Relaxed surfaces of BiAg2Cu4O8 (I4/mmm)

Miller indices refer to the conventional cell with roughly a = 6.8 Å, c = 9.1 Å. A slab's termination, or an adsorbate's site, needn't be the most stable one. Unless it was free, the lattice is the bulk crystal's, which may come from another functional.

A (101) slab (4 Ag, 2 Bi, 8 Cu and 16 O atoms), relaxed in r2SCAN with the first 13 atoms held:
30
Lattice="6.6737 0 0 -3.1313 5.8934 0 0 0 23.9502" pbc="T T F"
O 0.385 3.781 10.477
Cu -1.154 2.7 10.851
Ag 2.182 2.7 10.851
Cu 0.617 5.647 10.851
O 3.98 1.618 11.225
O -0.757 2.647 12.727
O 0.849 5.321 12.725
O 1.991 2.814 12.97
Cu 0.617 1.635 13.599
Bi 3.954 1.635 13.599
Ag -0.949 4.582 13.599
Cu 2.388 4.582 13.599
O 5.916 0.457 14.227
O 0.417 1.491 7.63
O 2.423 4.827 7.63
O -1.58 4.962 7.85
Bi 0.393 3.776 8.098
Cu 1.947 0.795 8.293
Ag 5.352 0.795 8.292
Cu 3.755 3.802 8.294
O 2.414 2.561 8.759
O 3.555 0.109 8.996
O 5.115 2.704 8.996
O 1.962 0.614 14.455
O 3.922 3.873 14.455
Cu 2.212 0.626 16.334
Cu 4.028 3.647 16.334
O 3.743 1.762 16.388
Ag 5.657 0.611 16.564
O -2.277 5.38 16.885

A (101) slab (4 Ag, 2 Bi, 8 Cu and 16 O atoms, net moment 0.4 μB), relaxed in r2SCAN with the first 15 atoms held:
30
Lattice="6.6737 0 0 -3.1313 5.8934 0 0 0 23.9502" pbc="T T F"
O 0.417 1.491 6.38
O 2.423 4.827 6.38
O -1.58 4.962 6.6
Bi 0.393 3.776 6.848
Cu 1.947 0.795 7.043
Ag 5.352 0.795 7.042
Cu 3.755 3.802 7.044
O 2.414 2.561 7.509
O 3.555 0.109 7.746
O 5.115 2.704 7.746
O 0.385 3.781 9.227
Cu -1.154 2.7 9.601
Ag 2.182 2.7 9.601
Cu 0.617 5.647 9.601
O 3.98 1.618 9.975
O -0.777 2.72 11.466
O 0.779 5.302 11.461
O 1.969 2.829 11.692
Cu 0.589 1.654 12.284
Ag -1.014 4.62 12.321
Cu 2.359 4.597 12.284
Bi 3.977 1.621 12.358
O 5.91 0.458 12.812
O 1.923 0.635 13.171
O 3.883 3.902 13.173
Cu 2.19 0.638 15.049
Cu 4.005 3.662 15.05
O 3.732 1.77 15.092
Ag 5.64 0.621 15.275
O -2.305 5.396 15.6

A (101) slab (4 Ag, 2 Bi, 8 Cu and 16 O atoms, net moment 0.5 μB), relaxed in r2SCAN with the first 15 atoms held:
30
Lattice="6.6737 0 0 -3.1313 5.8934 0 0 0 23.9502" pbc="T T F"
O -2.277 5.38 5.815
Ag 5.657 0.611 6.136
O 3.743 1.762 6.313
Cu 2.212 0.626 6.366
Cu 4.028 3.647 6.366
O 1.962 0.614 8.246
O 3.922 3.873 8.246
O 5.916 0.457 8.473
Cu 0.617 1.635 9.101
Bi 3.954 1.635 9.101
Ag -0.949 4.582 9.101
Cu 2.388 4.582 9.101
O 1.991 2.814 9.73
O -0.757 2.647 9.973
O 0.849 5.321 9.975
O 3.967 1.625 11.399
Cu -1.171 2.702 11.835
Ag 2.146 2.73 11.835
Cu 0.605 5.664 11.836
O 0.334 3.816 12.378
O 3.516 0.153 13.695
O 5.057 2.715 13.693
O 2.355 2.593 13.941
Cu 1.899 0.827 14.378
Ag 5.304 0.824 14.393
Cu 3.703 3.825 14.378
Bi 0.344 3.805 14.64
O -1.634 4.993 14.8
O 2.382 4.862 15.049
O 0.367 1.509 15.055

A (101) slab with O added as an adsorbate (4 Ag, 2 Bi, 8 Cu and 17 O atoms, net moment 0.1 μB), relaxed in r2SCAN with the first 15 atoms held:
31
Lattice="-3.1313 5.8934 0 -6.6737 0 0 0 0 23.9502" pbc="T T F"
O -6.256 1.491 6.38
O -4.251 4.827 6.38
O -8.254 4.962 6.6
Bi -6.281 3.776 6.848
Cu -4.727 0.795 7.043
Ag -1.321 0.795 7.042
Cu -2.919 3.802 7.044
O -4.259 2.561 7.509
O -3.119 0.109 7.746
O -1.559 2.704 7.746
O -6.289 3.781 9.227
Cu -7.828 2.7 9.601
Ag -4.491 2.7 9.601
Cu -6.057 5.647 9.601
O -2.694 1.618 9.975
O -7.442 2.682 11.464
O -5.865 5.308 11.456
O -4.709 2.815 11.698
Cu -6.078 1.632 12.312
Bi -2.687 1.616 12.334
Ag -7.662 4.612 12.332
Cu -4.309 4.594 12.302
O -0.753 0.451 12.906
O -4.75 0.632 13.219
O -2.781 3.884 13.157
Cu -2.642 3.733 15.022
Cu -4.36 0.788 15.089
O -2.898 1.867 15.126
Ag -1.079 0.779 15.299
O -8.985 5.608 15.569
O -8.887 4.624 16.616

A (101) slab with O added as an adsorbate (4 Ag, 2 Bi, 8 Cu and 17 O atoms, net moment 0.7 μB), relaxed in r2SCAN with the first 15 atoms held:
31
Lattice="-3.1313 5.8934 0 -6.6737 0 0 0 0 23.9502" pbc="T T F"
O -6.256 1.491 6.38
O -4.251 4.827 6.38
O -8.254 4.962 6.6
Bi -6.281 3.776 6.848
Cu -4.727 0.795 7.043
Ag -1.321 0.795 7.042
Cu -2.919 3.802 7.044
O -4.259 2.561 7.509
O -3.119 0.109 7.746
O -1.559 2.704 7.746
O -6.289 3.781 9.227
Cu -7.828 2.7 9.601
Ag -4.491 2.7 9.601
Cu -6.057 5.647 9.601
O -2.694 1.618 9.975
O -7.437 2.691 11.459
O -5.867 5.305 11.454
O -4.713 2.822 11.705
Cu -6.084 1.634 12.323
Bi -2.655 1.598 12.319
Ag -7.655 4.609 12.327
Cu -4.3 4.6 12.308
O -0.776 0.464 12.896
O -4.766 0.613 13.194
O -2.762 3.901 13.15
O -3.163 2.067 14.994
Cu -2.676 3.891 15.045
Cu -4.506 0.724 15.07
Ag -0.941 0.423 15.829
O -8.847 5.443 15.779
O -2.837 1.282 16.18

A (101) slab with O added as an adsorbate (4 Ag, 2 Bi, 8 Cu and 17 O atoms, net moment 1.8 μB), relaxed in r2SCAN with the first 15 atoms held:
31
Lattice="-3.1313 5.8934 0 -6.6737 0 0 0 0 23.9502" pbc="T T F"
O -6.256 1.491 6.38
O -4.251 4.827 6.38
O -8.254 4.962 6.6
Bi -6.281 3.776 6.848
Cu -4.727 0.795 7.043
Ag -1.321 0.795 7.042
Cu -2.919 3.802 7.044
O -4.259 2.561 7.509
O -3.119 0.109 7.746
O -1.559 2.704 7.746
O -6.289 3.781 9.227
Cu -7.828 2.7 9.601
Ag -4.491 2.7 9.601
Cu -6.057 5.647 9.601
O -2.694 1.618 9.975
O -5.871 5.303 11.436
O -7.445 2.689 11.462
O -4.701 2.81 11.711
Cu -6.092 1.651 12.254
Ag -7.627 4.583 12.281
Cu -4.316 4.591 12.303
Bi -2.738 1.581 12.47
O -0.742 0.487 12.852
O -4.802 0.613 13.056
O -2.718 3.888 13.11
O -6.034 5.033 14.44
O -2.932 1.789 14.81
Cu -4.22 0.333 14.972
Cu -2.539 3.569 14.992
Ag -4.166 5.646 15.068
O -8.788 5.236 15.617

A (101) slab with O2H added as an adsorbate (4 Ag, 2 Bi, 8 Cu, 1 H and 18 O atoms, net moment 1 μB), relaxed in r2SCAN with the first 15 atoms held:
33
Lattice="-3.1313 5.8934 0 -6.6737 0 0 0 0 23.9502" pbc="T T F"
O -6.256 1.491 6.38
O -4.251 4.827 6.38
O -8.254 4.962 6.6
Bi -6.281 3.776 6.848
Cu -4.727 0.795 7.043
Ag -1.321 0.795 7.042
Cu -2.919 3.802 7.044
O -4.259 2.561 7.509
O -3.119 0.109 7.746
O -1.559 2.704 7.746
O -6.289 3.781 9.227
Cu -7.828 2.7 9.601
Ag -4.491 2.7 9.601
Cu -6.057 5.647 9.601
O -2.694 1.618 9.975
O -7.45 2.706 11.471
O -5.89 5.299 11.465
O -4.711 2.818 11.708
Cu -6.09 1.641 12.287
Ag -7.69 4.609 12.328
Cu -4.315 4.587 12.32
Bi -2.711 1.623 12.355
O -0.769 0.464 12.845
O -4.773 0.62 13.17
O -2.775 3.889 13.237
O -2.824 1.65 14.859
Cu -4.342 0.649 15.046
Cu -2.614 3.533 15.127
Ag -0.975 0.593 15.225
O -8.893 5.43 15.679
H -8.827 5.256 16.65
O -2.477 3.094 17.03
O -2.236 4.049 17.851

A (101) slab with O2H added as an adsorbate (4 Ag, 2 Bi, 8 Cu, 1 H and 18 O atoms, net moment 0.7 μB), relaxed in r2SCAN with the first 15 atoms held:
33
Lattice="-3.1313 5.8934 0 -6.6737 0 0 0 0 23.9502" pbc="T T F"
O -6.256 1.491 6.38
O -4.251 4.827 6.38
O -8.254 4.962 6.6
Bi -6.281 3.776 6.848
Cu -4.727 0.795 7.043
Ag -1.321 0.795 7.042
Cu -2.919 3.802 7.044
O -4.259 2.561 7.509
O -3.119 0.109 7.746
O -1.559 2.704 7.746
O -6.289 3.781 9.227
Cu -7.828 2.7 9.601
Ag -4.491 2.7 9.601
Cu -6.057 5.647 9.601
O -2.694 1.618 9.975
O -7.452 2.693 11.463
O -5.86 5.306 11.464
O -4.694 2.832 11.698
Cu -6.08 1.658 12.289
Ag -7.683 4.604 12.323
Cu -4.31 4.593 12.339
Bi -2.692 1.617 12.376
O -0.76 0.459 12.882
O -4.723 0.644 13.132
O -2.798 3.865 13.252
O -2.771 1.617 14.84
Cu -4.311 0.539 14.971
Cu -2.303 3.502 15.037
Ag -0.744 0.628 15.255
O -8.742 5.292 15.561
O -7.893 2.819 16.395
O -6.811 3.661 16.743
H -7.236 4.28 17.356

A (101) slab with O2H added as an adsorbate (4 Ag, 2 Bi, 8 Cu, 1 H and 18 O atoms, net moment 1.8 μB), relaxed in r2SCAN with the first 15 atoms held:
33
Lattice="-3.1313 5.8934 0 -6.6737 0 0 0 0 23.9502" pbc="T T F"
O -6.256 1.491 6.38
O -4.251 4.827 6.38
O -8.254 4.962 6.6
Bi -6.281 3.776 6.848
Cu -4.727 0.795 7.043
Ag -1.321 0.795 7.042
Cu -2.919 3.802 7.044
O -4.259 2.561 7.509
O -3.119 0.109 7.746
O -1.559 2.704 7.746
O -6.289 3.781 9.227
Cu -7.828 2.7 9.601
Ag -4.491 2.7 9.601
Cu -6.057 5.647 9.601
O -2.694 1.618 9.975
O -7.44 2.691 11.469
O -5.877 5.316 11.459
O -4.709 2.821 11.692
Cu -6.081 1.653 12.339
Ag -7.676 4.627 12.326
Cu -4.321 4.591 12.287
Bi -2.692 1.619 12.378
O -0.764 0.451 12.879
O -2.794 3.872 13.135
O -4.726 0.662 13.255
O -2.729 1.689 14.849
Cu -4.178 0.393 15.04
Cu -2.505 3.557 14.975
Ag -0.904 0.375 15.258
O -8.782 5.242 15.561
O -6.205 5.654 16.405
O -6.448 4.308 16.765
H -7.197 4.403 17.374
